Relaxed surfaces of SrSiBeO4 (P4122)

Miller indices refer to the conventional cell with roughly a = 3.9 Å, c = 20.9 Å. A slab's termination, or an adsorbate's site, needn't be the most stable one. Unless it was free, the lattice is the bulk crystal's, which may come from another functional.

A (112) slab (16 Be, 64 O, 16 Si and 16 Sr atoms), relaxed in r2SCAN:
112
Lattice="5.4876 0 0 0 22.0887 0 0 0 27.1123" pbc="T T F"
O 3.839 4.993 8.278
O 1.833 16.291 8.397
O 2.966 13.787 8.602
O 0.328 13.991 8.556
O 4.16 19.036 8.584
O 2.539 2.659 8.693
O 5.347 2.795 8.672
O 1.219 7.924 8.779
Si 3.89 3.58 8.985
Si 1.726 14.828 8.98
Be 4.379 14.195 9.074
Be 1.227 3.306 9.186
Sr 5.232 17.091 9.189
Sr 1.143 0.61 9.281
Sr 1.581 11.808 9.447
Sr 0.034 6.043 9.491
Si 3.937 19.735 9.966
Si 1.491 8.643 10.149
O 2.541 20.676 10.092
O 2.88 9.602 10.175
O 5.293 20.745 10.232
Be 4.269 8.895 10.386
O 0.163 9.705 10.358
O 4.308 15.053 10.472
Be 1.179 19.963 10.472
O 3.954 3.923 10.625
O 1.215 3.97 10.646
O 1.586 14.985 10.626
O 1.153 18.6 11.243
O 3.907 18.665 11.232
O 4.295 7.57 11.279
O 0.168 12.892 11.302
O 2.985 12.887 11.326
O 2.508 1.783 11.373
O 5.333 1.771 11.359
O 1.548 7.519 11.36
Be 3.957 2.709 11.595
Be 1.549 13.797 11.649
Si 4.327 13.844 11.565
Si 1.166 2.683 11.7
Sr 2.71 16.539 12.077
Sr 2.742 5.363 12.211
Sr 3.899 21.945 12.163
Sr 4.347 10.972 12.282
Be 1.544 8.038 12.848
Si 1.122 19.107 12.807
Be 3.922 19.131 12.803
Si 4.336 8.016 12.875
O 2.473 20.036 13.02
O 5.291 20.047 13.047
O 2.982 8.947 13.093
O 0.176 8.953 13.114
O 4.294 14.361 13.108
O 1.187 3.252 13.228
O 3.927 3.257 13.239
O 1.552 14.379 13.221
O 4.295 6.756 13.891
O 1.184 17.878 13.873
O 3.931 17.883 13.884
O 1.551 6.774 14.005
O 0.238 12.189 14.019
O 2.92 12.183 13.999
O 2.547 1.088 14.065
O 5.217 1.1 14.092
Si 1.592 13.119 14.237
Be 1.178 2.004 14.31
Si 3.866 2.028 14.306
Be 4.288 13.097 14.265
Sr 1.603 10.163 14.83
Sr 5.486 15.772 14.902
Sr 1.156 21.279 14.949
Sr 5.454 4.596 15.035
Si 3.91 18.452 15.412
Si 1.583 7.291 15.547
Be 4.293 7.339 15.463
Be 1.213 18.426 15.517
O 5.252 19.352 15.739
O 0.242 8.248 15.786
O 2.912 8.244 15.81
O 1.551 13.565 15.834
O 4.292 13.616 15.753
O 2.589 19.365 15.753
O 1.163 2.47 15.881
O 3.897 2.536 15.87
O 4.329 6.15 16.486
O 1.211 17.212 16.488
O 3.959 17.165 16.466
Be 3.923 1.172 16.64
O 1.564 6.082 16.641
Be 1.525 12.241 16.726
O 2.906 11.43 16.754
O 2.549 0.39 16.88
O 0.136 11.534 16.938
O 5.285 0.459 17.02
Si 4.235 12.492 16.963
Si 1.193 1.401 17.147
Sr 2.778 15.092 17.622
Sr 4.325 9.327 17.665
Sr 3.886 20.525 17.831
Sr 2.488 4.044 17.923
Be 3.97 17.829 17.926
Be 1.635 6.94 18.039
Si 4.47 6.307 18.133
Si 1.146 17.555 18.127
O 3.962 13.211 18.334
O 2.603 18.34 18.441
O 5.283 18.476 18.419
O 1.416 2.099 18.529
O 0.222 7.349 18.51
O 3.072 7.144 18.556
O 4.577 4.844 18.715
O 1.095 16.142 18.835

A (110) slab (16 Be, 64 O, 16 Si and 16 Sr atoms), relaxed in r2SCAN with the first 38 atoms held:
112
Lattice="5.4876 0 0 0 21.3962 0 0 0 28.8005" pbc="T T F"
O 1.488 16.997 12.912
O 4.232 16.975 12.869
O 4 20.446 12.912
O 1.256 20.468 12.869
Sr 1.224 2.675 13.028
Sr 4.264 13.373 13.028
O 4 6.299 13.144
O 1.488 9.748 13.144
O 1.256 6.277 13.188
O 4.232 9.77 13.188
Si 3.963 0 14.248
Si 1.524 16.047 14.248
Be 1.267 0 14.296
O 5.328 0.928 14.284
O 2.628 0.95 14.285
O 0.159 15.119 14.284
O 2.86 15.097 14.285
Be 4.22 16.047 14.296
Sr 0 18.722 14.252
O 2.585 4.421 14.517
O 5.372 4.399 14.516
Be 4.011 5.349 14.505
Sr 2.744 8.024 14.549
Be 1.476 10.698 14.505
O 0.116 11.648 14.516
O 2.903 11.626 14.517
Si 1.219 5.349 14.553
Si 4.268 10.698 14.553
O 1.488 16.975 15.613
O 3.999 20.468 15.613
O 4.231 16.997 15.656
O 1.256 20.446 15.656
Sr 3.967 2.675 15.772
Sr 1.52 13.373 15.772
O 1.256 6.299 15.888
O 3.999 6.277 15.931
O 4.231 9.748 15.888
O 1.488 9.77 15.931
O 1.323 6.51 7.898
O 4.165 9.537 7.898
O 5.341 4.467 8.944
Sr 2.744 8.024 8.924
O 0.146 11.58 8.944
O 2.665 4.477 8.973
Si 1.243 5.386 8.996
Si 4.245 10.661 8.996
O 2.823 11.57 8.973
Be 4.018 5.21 9.24
Be 1.47 10.837 9.24
Sr 3.966 2.647 10.022
Sr 1.521 13.4 10.022
O 4.129 17.223 10.248
O 1.359 20.221 10.248
O 1.252 6.186 10.475
O 3.998 6.238 10.469
O 1.49 9.809 10.469
O 4.236 9.861 10.475
O 5.346 0.851 11.344
O 0.141 15.197 11.344
O 2.607 0.881 11.399
O 2.88 15.166 11.399
Si 4.264 16.181 11.408
Sr 2.744 18.722 11.412
Si 1.224 21.262 11.408
Be 1.265 5.305 11.75
Sr 0 8.024 11.657
Be 4.223 10.743 11.75
Be 3.986 0.236 11.826
O 2.639 4.323 11.79
O 5.297 4.332 11.787
Si 3.958 5.303 11.836
Si 1.53 10.744 11.836
O 0.191 11.715 11.787
O 2.848 11.725 11.79
Be 1.502 15.812 11.826
Si 1.214 0.046 16.964
O 2.553 1.017 17.014
O 5.383 1.026 17.01
Be 1.242 5.113 16.975
Be 4.245 10.934 16.975
O 0.105 15.021 17.01
O 2.935 15.03 17.014
Si 4.274 16.001 16.964
Be 4.008 0.044 17.051
Be 1.479 16.003 17.051
Sr 2.744 18.722 17.143
O 5.351 4.468 17.401
Si 3.968 5.483 17.392
Sr 0 8.024 17.389
Si 1.52 10.564 17.392
O 0.136 11.579 17.401
O 2.602 4.498 17.457
O 2.885 11.549 17.457
O 1.492 16.884 18.325
O 4.234 16.936 18.332
O 1.254 20.507 18.332
O 3.996 20.559 18.325
O 4.102 6.524 18.553
O 1.385 9.523 18.553
Sr 1.222 2.702 18.779
Sr 4.265 13.346 18.779
Be 1.274 0.139 19.56
Be 4.214 15.908 19.56
O 5.408 0.872 19.828
O 0.079 15.175 19.828
Si 1.501 16.084 19.805
Si 3.986 21.359 19.805
O 2.598 0.882 19.857
O 2.89 15.165 19.857
Sr 0 18.722 19.876
O 1.421 17.208 20.902
O 4.066 20.235 20.902

A (116) slab (20 Be, 80 O, 20 Si and 20 Sr atoms), relaxed in r2SCAN with the first 76 atoms held:
140
Lattice="5.4876 0 0 0 26.9966 0 0 0 28.7026" pbc="T T F"
O 0.116 4.506 12.049
O 1.256 11.3 12.028
O 4 11.256 12.049
O 2.903 4.524 12.062
O 4.231 6.849 12.121
O 1.488 6.858 12.073
Sr 0 9.072 12.059
O 2.585 13.581 12.107
O 5.372 13.598 12.121
Sr 4.264 2.233 12.177
Sr 3.967 15.731 12.177
O 2.585 17.881 12.247
O 5.372 17.864 12.233
O 4.231 24.613 12.233
O 1.256 20.162 12.325
O 4 20.206 12.304
Sr 0 22.39 12.294
O 1.488 24.604 12.281
O 2.903 26.937 12.291
O 0.116 26.955 12.304
Be 1.476 5.253 12.638
Si 4.268 5.282 12.599
Si 1.219 18.594 12.841
Be 4.011 18.623 12.803
Be 1.267 11.165 13.725
Si 3.963 11.194 13.687
Si 1.524 24.507 13.929
Be 4.22 24.536 13.89
O 2.86 2.833 14.224
O 0.159 2.851 14.237
O 4.232 5.185 14.247
Sr 2.744 7.399 14.234
O 1.256 9.582 14.224
O 3.999 9.627 14.203
O 1.488 5.176 14.295
O 2.628 11.925 14.295
O 5.328 11.908 14.281
Sr 1.52 0.559 14.351
Sr 1.224 14.058 14.351
O 2.628 16.19 14.407
O 5.328 16.208 14.421
O 1.488 22.939 14.407
O 1.256 18.533 14.479
O 3.999 18.489 14.5
Sr 2.744 20.716 14.469
O 4.232 22.931 14.455
O 0.159 25.264 14.466
O 2.86 25.282 14.479
Si 1.524 3.609 14.774
Be 4.22 3.579 14.812
Si 3.963 16.921 15.016
Be 1.267 16.95 14.978
Si 1.219 9.521 15.861
Be 4.011 9.492 15.899
Si 4.268 22.834 16.103
Be 1.476 22.863 16.065
O 0.116 1.16 16.399
O 2.903 1.178 16.412
O 1.488 3.511 16.422
Sr 0 5.726 16.408
O 4 7.909 16.398
O 1.256 7.953 16.378
O 4.231 3.503 16.47
O 2.585 10.234 16.456
O 5.372 10.252 16.47
Sr 3.967 12.385 16.526
Sr 4.264 25.883 16.526
O 2.585 14.535 16.596
O 5.372 14.517 16.582
Sr 0 19.043 16.643
O 1.488 21.258 16.63
O 4.231 21.266 16.582
O 2.903 23.591 16.64
O 1.256 16.816 16.674
O 4 16.86 16.653
O 0.116 23.609 16.653
O 3.838 14.232 7.58
O 1.668 0.642 7.809
Si 3.962 14.397 9.105
Si 1.542 0.721 9.346
Be 1.242 14.469 9.601
Be 4.257 0.849 9.688
Sr 2.646 10.974 9.726
O 5.357 15.281 9.665
O 2.894 6.321 9.821
O 0.205 6.519 9.831
O 2.605 15.307 9.754
Sr 1.276 17.37 9.774
O 0.159 1.634 9.873
Sr 1.576 3.881 9.888
O 1.246 12.942 9.925
O 2.889 1.668 9.961
O 3.976 12.991 9.986
O 2.549 19.716 10.03
Sr 2.876 24.291 9.965
O 5.34 19.923 10.052
O 4.243 26.314 10.144
O 1.516 26.282 10.156
O 1.705 8.744 10.251
Be 4.286 6.562 10.45
Si 1.614 7.14 10.444
O 3.786 22.064 10.479
Be 1.219 20.06 10.73
Si 3.885 20.453 10.658
Si 1.215 12.86 11.546
Be 4.008 12.851 11.547
Be 1.48 26.231 11.708
Si 4.273 26.184 11.777
Si 4.273 1.931 16.925
Be 1.48 1.885 16.995
Si 1.215 15.255 17.157
Be 4.008 15.265 17.155
Si 3.885 7.663 18.044
Be 1.219 8.055 17.973
O 3.786 6.052 18.224
Si 1.614 20.975 18.259
Be 4.286 21.553 18.253
O 1.516 1.834 18.546
O 1.705 19.371 18.452
O 4.243 1.801 18.558
Sr 2.876 3.824 18.738
O 5.34 8.193 18.651
O 2.549 8.399 18.673
O 3.976 15.125 18.716
O 2.889 26.447 18.742
O 1.246 15.173 18.778
Sr 1.576 24.234 18.815
O 0.159 26.481 18.83
Sr 1.276 10.746 18.929
O 2.605 12.808 18.948
O 0.205 21.596 18.872
O 2.894 21.794 18.882
Be 4.257 0.27 19.015
O 5.357 12.835 19.037
Sr 2.646 17.141 18.976
Be 1.242 13.646 19.102
Si 1.542 0.398 19.356
Si 3.962 13.718 19.598
O 1.668 0.477 20.894
O 3.838 13.883 21.123

A (111) slab (16 Be, 64 O, 16 Si and 16 Sr atoms), relaxed in r2SCAN with the first 45 atoms held:
112
Lattice="5.4876 0 0 2.7438 21.5714 0 0 0 27.7752" pbc="T T F"
Si 3.963 4.414 11.658
O 3.999 19.624 11.911
Sr 5.488 7.067 11.994
O 6.744 19.597 11.951
Si 1.524 9.719 12.338
Be 4.22 9.725 12.29
O 5.647 10.644 12.42
O 2.86 10.666 12.422
Sr 1.224 1.606 12.527
O 2.903 14.139 12.634
O 5.603 14.117 12.632
Si 4.268 15.064 12.716
Be 6.964 15.058 12.763
O 1.256 5.159 13.143
O 4 5.186 13.103
Sr 2.744 17.716 13.06
Be 4.011 20.363 13.444
Si 6.707 20.369 13.396
O 1.488 8.607 13.541
O 4.232 8.624 13.587
O 5.372 21.307 13.554
O 8.072 21.285 13.55
Sr 4.264 12.217 13.888
O 2.585 3.149 14.225
O 5.372 3.127 14.222
O 4.232 15.81 14.188
O 6.975 15.827 14.234
Be 4.011 4.071 14.331
Si 1.219 4.065 14.379
O 6.743 19.275 14.632
Sr 2.744 6.718 14.715
O 4 19.248 14.672
Be 1.476 9.376 15.012
Si 4.268 9.37 15.059
O 2.903 10.295 15.142
O 5.603 10.317 15.144
Sr 3.967 1.257 15.248
O 2.86 13.768 15.353
O 5.647 13.79 15.355
Si 7.012 14.715 15.437
Be 4.22 14.709 15.485
O 1.256 4.837 15.824
Sr 5.488 17.367 15.782
O 3.999 4.81 15.865
Si 3.963 20.02 16.118
O 1.424 5.96 7.862
O 4.274 8.943 8.338
O 5.354 3.88 8.713
O 2.68 3.829 8.787
Si 1.274 4.761 8.863
Sr 4.408 17.579 9.009
Be 4.024 4.573 9.09
Sr 2.683 7.44 9.115
O 6.891 17.221 9.167
O 4.102 19.771 9.2
Sr 4.014 1.896 9.561
Si 4.277 9.945 9.554
O 2.838 10.823 9.596
O 5.639 10.896 9.622
O 2.807 14.941 9.663
O 5.625 14.911 9.705
Be 1.474 10.139 9.843
Si 6.957 15.885 10.03
Be 4.206 15.137 10.267
O 1.254 5.415 10.421
O 4.003 5.489 10.426
Sr 7.001 12.814 10.561
Si 4.034 20.556 10.564
O 8.136 21.545 10.609
O 2.655 0.001 10.66
O 1.481 8.924 10.903
O 4.234 8.968 10.933
Be 6.769 20.792 10.956
O 2.647 3.429 11.542
O 5.303 3.441 11.526
Be 1.267 4.365 11.55
O 4.214 16.138 11.509
O 6.983 16.15 11.643
Be 6.758 20.025 16.164
O 5.294 20.99 16.316
O 8.137 20.999 16.325
O 1.489 8.447 16.365
O 4.235 8.377 16.381
Sr 1.514 11.838 16.416
Be 1.243 3.535 16.763
O 4.231 15.402 16.929
O 6.98 15.344 16.991
O 5.35 2.854 17.136
O 2.602 2.878 17.196
Si 3.968 3.865 17.226
O 6.735 18.974 17.332
O 4.003 18.913 17.355
Sr 5.521 6.394 17.499
Be 4.214 9.418 17.531
Si 1.456 9.027 17.903
O 5.584 10.1 18.024
Be 6.962 14.153 18.006
Sr 1.204 0.855 18.145
O 2.852 9.975 18.132
O 2.859 13.326 18.17
Si 4.186 14.448 18.236
O 5.572 13.464 18.344
O 4.102 4.803 18.481
Sr 2.714 17.074 18.563
Be 4.005 19.793 18.699
O 1.221 7.882 18.94
Si 6.68 19.57 18.902
O 2.639 20.41 19.101
O 5.319 20.501 19.091
Sr 4.215 11.651 19.356
O 3.902 15.233 19.565
O 6.679 18.275 19.817
